Relaxed structures: Pd3SbO8

One point defect at a time was put into Pd3SbO8: O interstitial; He interstitial; H interstitial. The perfect cell has 24 atoms. Its lattice was held, and the atoms relaxed.

A neutral O interstitial in Pd3SbO8 (R-3m), 24-atom cell, relaxed in r2SCAN:
25
Lattice="3.0524 5.2868 0 3.0524 -5.2868 0 -3.0524 1.7623 -10.0929" pbc="T T T"
O -0.042 -1.9 -8.85
O -1.759 1.004 -8.908
O 1.67 1.039 -8.833
O 0.015 3.431 -8.506
Pd -1.557 2.537 -7.627
Pd 1.585 2.629 -7.557
Pd -0.022 5.212 -7.626
O 3.06 1.68 -6.672
O -0.576 1.255 -6.531
O 1.745 -1.18 -6.321
O 1.383 4.256 -6.332
O 0.543 1.835 -6.024
Sb 3.124 -1.641 -4.989
O 1.779 -2.464 -3.762
O 3.115 -0.088 -3.756
O 1.394 2.875 -3.661
O 0.009 0.101 -3.463
Pd 3.066 -3.423 -2.503
Pd 1.525 -0.786 -2.514
Pd 4.578 -0.768 -2.509
O 3.048 -1.652 -1.558
O 1.301 0.863 -1.271
O 4.733 0.876 -1.339
O 2.973 3.825 -1.302
Sb 6.042 0.08 -0.015

A neutral O interstitial in Pd3SbO8 (R-3m), 24-atom cell, relaxed in PBEsol:
25
Lattice="3.052 5.2862 0 3.052 -5.2862 0 -3.052 1.762 -10.099" pbc="T T T"
O -0.021 -1.912 -8.865
O -1.764 0.949 -8.873
O 1.692 0.976 -8.819
O 0.011 3.419 -8.506
Pd -1.559 2.534 -7.629
Pd 1.578 2.621 -7.566
Pd -0.024 5.212 -7.633
O 3.053 1.681 -6.681
O -0.59 1.274 -6.492
O 1.744 -1.13 -6.366
O 1.351 4.301 -6.382
O 0.542 1.843 -6.013
Sb 3.111 -1.614 -4.994
O 1.753 -2.433 -3.747
O 3.088 -0.071 -3.714
O 1.393 2.891 -3.671
O 0.008 0.108 -3.46
Pd 3.067 -3.419 -2.506
Pd 1.526 -0.783 -2.518
Pd 4.582 -0.767 -2.511
O 3.053 -1.653 -1.568
O 1.326 0.838 -1.296
O 4.736 0.863 -1.334
O 3.013 3.809 -1.343
Sb 6.057 0.057 -0.015

A neutral He interstitial in Pd3SbO8 (R-3m), 24-atom cell, relaxed in r2SCAN:
25
Lattice="3.0524 5.2868 0 3.0524 -5.2868 0 -3.0524 1.7623 -10.0929" pbc="T T T"
O 0.087 -2.079 -8.803
O -1.635 0.903 -8.803
O 1.784 0.889 -8.807
O 0.082 3.431 -8.529
Pd -1.452 2.545 -7.591
Pd 1.598 2.547 -7.575
Pd 0.075 5.186 -7.575
O 3.135 1.669 -6.638
O 1.773 -1.125 -6.37
O 0.034 1.886 -6.37
O 1.403 4.193 -6.322
He 1.587 0.775 -5.046
Sb 0.061 3.419 -5.046
O 1.771 -2.642 -3.771
O 3.14 -0.335 -3.723
O 1.402 2.676 -3.723
O 0.039 -0.118 -3.455
Pd 1.576 -0.996 -2.518
Pd 0.047 1.652 -2.518
Pd 1.574 4.292 -2.502
O 3.093 -1.88 -1.563
O 4.809 0.647 -1.289
O 1.39 0.661 -1.286
O 3.087 3.629 -1.29
Sb 0.061 -0.106 0

A neutral He interstitial in Pd3SbO8 (R-3m), 24-atom cell, relaxed in PBEsol:
25
Lattice="3.052 5.2862 0 3.052 -5.2862 0 -3.052 1.762 -10.099" pbc="T T T"
O 0.083 -2.073 -8.79
O -1.632 0.896 -8.79
O 1.778 0.885 -8.792
O 0.079 3.429 -8.527
Pd -1.453 2.544 -7.595
Pd 1.597 2.546 -7.58
Pd 0.073 5.185 -7.58
O 3.133 1.668 -6.65
O 1.77 -1.117 -6.391
O 0.038 1.88 -6.39
O 1.408 4.196 -6.35
He 1.587 0.775 -5.05
Sb 0.061 3.418 -5.049
O 1.765 -2.645 -3.75
O 3.135 -0.329 -3.709
O 1.404 2.668 -3.708
O 0.042 -0.117 -3.449
Pd 1.577 -0.995 -2.519
Pd 0.049 1.652 -2.519
Pd 1.575 4.293 -2.504
O 3.095 -1.878 -1.573
O 1.397 0.666 -1.307
O 4.807 0.655 -1.309
O 3.092 3.624 -1.309
Sb 0.061 -0.106 0

A neutral H interstitial in Pd3SbO8 (R-3m), 24-atom cell, relaxed in r2SCAN:
25
Lattice="3.0524 5.2868 0 3.0524 -5.2868 0 -3.0524 1.7623 -10.0929" pbc="T T T"
O 0.525 -1.869 -9.067
O 1.848 1.027 -8.879
O -1.639 0.947 -8.762
O 0.076 3.477 -8.546
Pd -1.477 2.606 -7.626
Pd 1.575 2.652 -7.611
Pd 0.024 5.275 -7.634
O 3.075 1.768 -6.685
O 1.707 -1.002 -6.466
O 1.265 4.284 -6.33
O -0.347 1.824 -6.042
H -0.777 1.098 -5.553
Sb 2.976 -1.699 -5.054
O 2.927 -0.121 -3.858
O 1.284 2.816 -3.793
O 1.678 -2.473 -3.68
O -0.006 0.08 -3.517
Pd 1.541 -0.798 -2.568
Pd 3.071 -3.443 -2.543
Pd 4.592 -0.797 -2.545
O 3.068 -1.662 -1.6
O 1.417 0.852 -1.461
O 4.869 0.866 -1.295
O 3.223 3.814 -1.287
Sb 0.135 0.075 -0.03

A neutral H interstitial in Pd3SbO8 (R-3m), 24-atom cell, relaxed in PBEsol:
25
Lattice="3.052 5.2862 0 3.052 -5.2862 0 -3.052 1.762 -10.099" pbc="T T T"
O 0.527 -1.846 -9.066
O 1.827 1.036 -8.858
O -1.647 0.951 -8.765
O 0.08 3.482 -8.535
Pd -1.475 2.61 -7.627
Pd 1.579 2.662 -7.613
Pd 0.025 5.281 -7.633
O 3.073 1.779 -6.698
O 1.717 -0.997 -6.467
O 1.288 4.29 -6.35
O -0.351 1.803 -6.064
H -0.811 1.083 -5.566
Sb 2.997 -1.715 -5.06
O 2.986 -0.137 -3.805
O 1.311 2.803 -3.778
O 1.68 -2.472 -3.682
O -0.005 0.077 -3.516
Pd 1.541 -0.802 -2.57
Pd 3.072 -3.447 -2.548
Pd 4.594 -0.802 -2.548
O 3.071 -1.67 -1.608
O 1.415 0.844 -1.462
O 4.844 0.868 -1.322
O 3.167 3.823 -1.336
Sb 0.118 0.091 -0.025
